Relaxed surfaces of OBi2F4 (R-3m)

Miller indices refer to the conventional cell with roughly a = 4.1 Å, c = 22.9 Å. A slab's termination, or an adsorbate's site, needn't be the most stable one. Unless it was free, the lattice is the bulk crystal's, which may come from another functional.

A (0001) slab (4 Bi, 8 F and 2 O atoms), relaxed in r2SCAN+rVV10:
14
Lattice="4.1364 0 0 -2.0682 3.5822 0 0 0 27.5261" pbc="T T F"
F 0 0 7.389
Bi 0 2.388 7.95
F 2.068 1.194 8.246
O 0 2.388 9.953
F 0 0 11.72
Bi 0 2.388 11.969
F 2.068 1.194 12.685
F 0 2.388 14.842
Bi 2.068 1.194 15.557
F 0 0 15.806
O 2.068 1.194 17.573
F 0 2.388 19.28
Bi 2.068 1.194 19.576
F 0 0 20.138
